Relaxed crystal structures

Zr2Te4O11Cl2 (P-1), relaxed in r2SCAN+rVV10:
{"group": "P-1", "cell": {"a": 7.81, "b": 9.304, "c": 10.255, "alpha": 110.14, "beta": 107.62, "gamma": 98.93}, "sites": [["Zr", "2i", 0.1136, 0.3889, 0.3808], ["Zr", "2i", 0.3753, 0.1099, 0.1091], ["Te", "2i", 0.0148, 0.2705, 1.0014], ["Te", "2i", 0.2195, 0.0282, 0.7363], ["Te", "2i", 0.2554, 0.5006, 0.7919], ["Te", "2i", 0.483, 0.771, 0.4692], ["Cl", "2i", 0.1031, 0.8816, 0.3716], ["Cl", "2i", 0.3672, 0.6079, 0.1083], ["O", "2i", 0.0704, 0.8272, 0.6773], ["O", "2i", 0.0691, 0.6055, 0.8316], ["O", "2i", 0.1089, 0.4904, 0.6], ["O", "2i", 0.1766, 0.1381, 0.9173], ["O", "2i", 0.1728, 0.9115, 0.0553], ["O", "2i", 0.1836, 0.2597, 0.1773], ["O", "2i", 0.2916, 0.5907, 0.4141], ["O", "2i", 0.3242, 0.3256, 0.5121], ["O", "2i", 0.415, 0.0117, 0.8923], ["O", "2i", 0.4419, 0.6761, 0.8369], ["O", "2i", 0.489, 0.1333, 0.3302]]}

Fe(TeO3)F (P21/c), relaxed in r2SCAN+rVV10:
{"group": "P2_1/n", "cell": {"a": 5.055, "b": 5.033, "c": 12.473, "beta": 97.69}, "sites": [["Fe", "4e", 0.9612, 0.755, 0.0727], ["Te", "4e", 0.4889, 0.2011, 0.1685], ["O", "4e", 0.1938, 0.0681, 0.0707], ["O", "4e", 0.7021, 0.8926, 0.158], ["O", "4e", 0.1313, 0.5797, 0.2028], ["F", "4e", 0.2307, 0.5648, 0.9896]]}

KFeO(TeO3) (P3), relaxed in r2SCAN+rVV10:
{"group": "P3", "cell": {"a": 5.645, "c": 3.757}, "sites": [["K", "1b", "1/3", "2/3", 0.55], ["Fe", "1a", 0, 0, 0.0119], ["Te", "1c", "2/3", "1/3", 0.2638], ["O", "1a", 0, 0, 0.5138], ["O", "3d", 0.3815, 0.3385, 0.012]]}

CsRuTeO6 (Imma), relaxed in r2SCAN+rVV10:
{"group": "Imma", "cell": {"a": 7.198, "b": 7.145, "c": 10.136}, "sites": [["Cs", "4e", 0, 0.25, 0.6318], ["Ru", "4a", 0, 0, 0], ["Te", "4c", 0.25, 0.25, 0.25], ["O", "4e", 0, 0.25, 0.9436], ["O", "4e", 0, 0.25, 0.3233], ["O", "16j", 0.195, 0.0532, 0.1285]]}

CsOsTeO6 (Imma), relaxed in r2SCAN+rVV10:
{"group": "Imma", "cell": {"a": 7.211, "b": 7.185, "c": 10.161}, "sites": [["Cs", "4e", 0, 0.25, 0.631], ["Os", "4a", 0, 0, 0], ["Te", "4c", 0.25, 0.25, 0.25], ["O", "4e", 0, 0.25, 0.9439], ["O", "4e", 0, 0.25, 0.3223], ["O", "16j", 0.1961, 0.0538, 0.1283]]}

CsOsTeO6 (P4122), relaxed in r2SCAN+rVV10:
{"group": "P4_122", "cell": {"a": 7.189, "c": 10.173}, "sites": [["Cs", "4c", 0.2475, 0.2475, 0.375], ["Os", "4a", 0, 0.249, 0], ["Te", "4b", 0.5, 0.2455, 0], ["O", "4c", 0.9297, 0.9297, 0.375], ["O", "4c", 0.556, 0.556, 0.375], ["O", "8d", 0.7461, 0.2521, 0.9282], ["O", "8d", 0.9463, 0.4495, 0.1249]]}

NaRuTeO6 (P2/c), relaxed in r2SCAN+rVV10:
{"group": "P2/c", "cell": {"a": 4.955, "b": 8.958, "c": 5.168, "beta": 90.61}, "sites": [["Na", "2e", 0, 0.2423, 0.25], ["Ru", "2f", 0.5, 0.921, 0.25], ["Te", "2f", 0.5, 0.5888, 0.25], ["O", "4g", 0.2801, 0.2542, 0.6213], ["O", "4g", 0.2931, 0.0629, 0.0603], ["O", "4g", 0.2855, 0.4374, 0.0654]]}

NaRuTeO6 (P2/c), relaxed in r2SCAN+rVV10:
{"group": "P2/c", "cell": {"a": 5.012, "b": 8.943, "c": 5.118, "beta": 90.54}, "sites": [["Na", "2e", 0, 0.2457, 0.25], ["Ru", "2f", 0.5, 0.9237, 0.25], ["Te", "2f", 0.5, 0.5905, 0.25], ["O", "4g", 0.2851, 0.2518, 0.6174], ["O", "4g", 0.2887, 0.0677, 0.068], ["O", "4g", 0.2861, 0.4387, 0.065]]}

BaTcTeO6 (P2/c), relaxed in r2SCAN:
{"group": "P2/c", "cell": {"a": 5.798, "b": 9.272, "c": 5.243, "beta": 90.57}, "sites": [["Ba", "2e", 0, 0.2239, 0.25], ["Tc", "2f", 0.5, 0.9209, 0.25], ["Te", "2f", 0.5, 0.5892, 0.25], ["O", "4g", 0.3029, 0.2627, 0.6334], ["O", "4g", 0.3116, 0.0604, 0.0642], ["O", "4g", 0.3163, 0.4413, 0.064]]}

NaOsTeO6 (P2/c), relaxed in r2SCAN+rVV10:
{"group": "P2/c", "cell": {"a": 4.93, "b": 9.04, "c": 5.195, "beta": 90.49}, "sites": [["Na", "2e", 0, 0.2407, 0.25], ["Os", "2f", 0.5, 0.9176, 0.25], ["Te", "2f", 0.5, 0.5869, 0.25], ["O", "4g", 0.2797, 0.2555, 0.6222], ["O", "4g", 0.2949, 0.0642, 0.0632], ["O", "4g", 0.2842, 0.4377, 0.0656]]}

CsOsTeO6 (P4122), relaxed in HSE06+D3:
{"group": "P4_122", "cell": {"a": 7.147, "c": 10.117}, "sites": [["Cs", "4c", 0.2472, 0.2472, 0.375], ["Os", "4a", 0, 0.2493, 0], ["Te", "4b", 0.5, 0.2466, 0], ["O", "4c", 0.932, 0.932, 0.375], ["O", "4c", 0.5557, 0.5557, 0.375], ["O", "8d", 0.746, 0.2537, 0.9295], ["O", "8d", 0.944, 0.4488, 0.1253]]}

Sr2CuTeO6 (I4/m), relaxed in r2SCAN+rVV10:
{"group": "I4/m", "cell": {"a": 5.404, "c": 8.499}, "sites": [["Sr", "4d", 0, 0.5, 0.25], ["Cu", "2a", 0, 0, 0], ["Te", "2b", 0, 0, 0.5], ["O", "8h", 0.2011, 0.3032, 0], ["O", "4e", 0, 0, 0.2746]]}

CsOsTeO6 (P2/c), relaxed in r2SCAN+rVV10:
{"group": "P2/n", "cell": {"a": 7.19, "b": 7.19, "c": 10.177, "beta": 89.8}, "sites": [["Cs", "4g", 0.0053, 0.7526, 0.625], ["Os", "2a", 0, 0, 0], ["Os", "2f", 0.75, 0.7511, 0.25], ["Te", "2c", 0, 0.5, 0], ["Te", "2e", 0.25, 0.7535, 0.25], ["O", "4g", 0.0039, 0.7467, 0.9286], ["O", "4g", 0.0035, 0.7462, 0.3215], ["O", "4g", 0.8215, 0.9314, 0.1265], ["O", "4g", 0.1948, 0.5538, 0.1266], ["O", "4g", 0.2016, 0.944, 0.1234], ["O", "4g", 0.8045, 0.552, 0.123]]}

CsOsTeO6 (P-4m2), relaxed in r2SCAN+rVV10:
{"group": "P-4m2", "cell": {"a": 7.189, "c": 10.171}, "sites": [["Cs", "1d", 0, 0, 0.5], ["Cs", "1b", 0.5, 0.5, 0], ["Cs", "2g", 0, 0.5, 0.7622], ["Os", "4j", 0.2475, 0, 0.8769], ["Te", "4k", 0.2491, 0.5, 0.3721], ["O", "2e", 0, 0, 0.196], ["O", "4h", 0.1878, 0.1878, 0], ["O", "2f", 0.5, 0.5, 0.3041], ["O", "4i", 0.3077, 0.3077, 0.5], ["O", "2g", 0, 0.5, 0.0744], ["O", "2g", 0, 0.5, 0.4492], ["O", "8l", 0.2006, 0.302, 0.2548]]}
